Relaxed structures: In0.625Ga0.375As/In0.625Al0.375As0.1875P0.8125 on In0.625Al0.375As(001)

Each layer is strained to the substrate's lattice, and an alloy is one quasirandom cell.

A superlattice of the two layers (Al7As28Ga7In34P20), relaxed in r2SCAN:
96
Lattice="8.3835 0 0 0 8.3835 0 0 0 34.471" pbc="T T T"
Ga 4.173 4.176 0.713
In 0.035 0.017 0.765
In 4.16 0.018 0.76
In 0.014 4.179 0.774
As 6.162 4.172 2.143
As 2.218 4.194 2.202
As 2.099 0 2.346
As 6.288 0.016 2.258
In 6.244 6.249 3.726
In 2.142 2.142 3.82
In 6.244 2.133 3.762
In 2.142 6.243 3.822
As 8.357 2.205 5.279
As 8.348 6.179 5.267
As 4.222 2.094 5.403
As 4.232 6.29 5.392
Ga 4.226 4.194 6.713
Ga 8.335 4.194 6.694
Ga 4.231 8.381 6.731
In 8.33 8.381 6.706
As 2.086 4.193 7.945
As 2.193 -0.001 8.06
As 6.28 4.192 8.12
As 6.175 0 8.237
In 2.128 2.137 9.534
Ga 6.243 2.137 9.536
In 2.128 6.247 9.532
Ga 6.243 6.246 9.532
As 8.277 2.1 10.901
As 8.278 6.283 10.892
As 4.289 2.211 11.027
As 4.288 6.173 11.02
In 8.344 4.196 12.448
In 4.241 8.38 12.444
In 8.329 8.379 12.436
Ga 4.237 4.196 12.478
As 2.19 4.194 13.855
As 6.198 4.203 13.949
As 2.091 8.38 13.913
As 6.288 8.369 14.037
In 2.118 2.104 15.442
In 6.272 2.119 15.509
In 2.117 6.277 15.451
In 6.27 6.26 15.555
As 0.02 2.104 16.995
As 4.177 2.084 17.036
As 0.036 6.276 17.033
As 4.157 6.294 17.072
In 4.202 0.013 18.612
In 8.377 0.016 18.565
In 0.039 4.174 18.567
In 4.158 4.172 18.575
P 6.291 4.196 19.94
P 2.097 4.097 20.064
P 6.3 8.378 20.051
As 2.086 0.094 20.154
In 6.288 2.148 21.426
In 6.294 6.234 21.446
Al 2.1 2.186 21.466
In 2.096 6.208 21.504
P 0.103 2.227 22.771
P 4.093 2.222 22.787
P 4.212 6.174 22.92
P 8.368 6.174 22.923
In 0.005 0.056 24.137
In 4.191 0.042 24.157
Al 0.021 4.151 24.18
Al 4.173 4.159 24.192
P 6.298 4.063 25.381
P 2.087 4.178 25.488
P 6.298 0.116 25.561
As 2.089 0.001 25.686
Al 6.297 2.139 26.799
Al 2.093 2.179 26.85
Al 2.049 6.193 26.83
In 6.335 6.234 26.78
P 4.208 2.14 28.021
P 8.376 2.128 28.041
P 0.102 6.256 28.173
As 4.097 6.252 28.156
In 0.012 0.044 29.538
In 4.2 0.087 29.533
In 0.029 4.145 29.598
In 4.175 4.108 29.63
P 6.286 0.012 30.978
P 6.301 4.179 31
As 2.116 0.129 31.107
P 2.093 4.061 31.096
In 6.286 2.1 32.444
In 2.115 6.235 32.439
In 6.27 6.284 32.416
Al 2.106 2.156 32.498
P 0.1 2.102 33.775
P 4.101 2.192 33.829
P 8.381 6.289 33.83
P 4.195 6.194 33.902
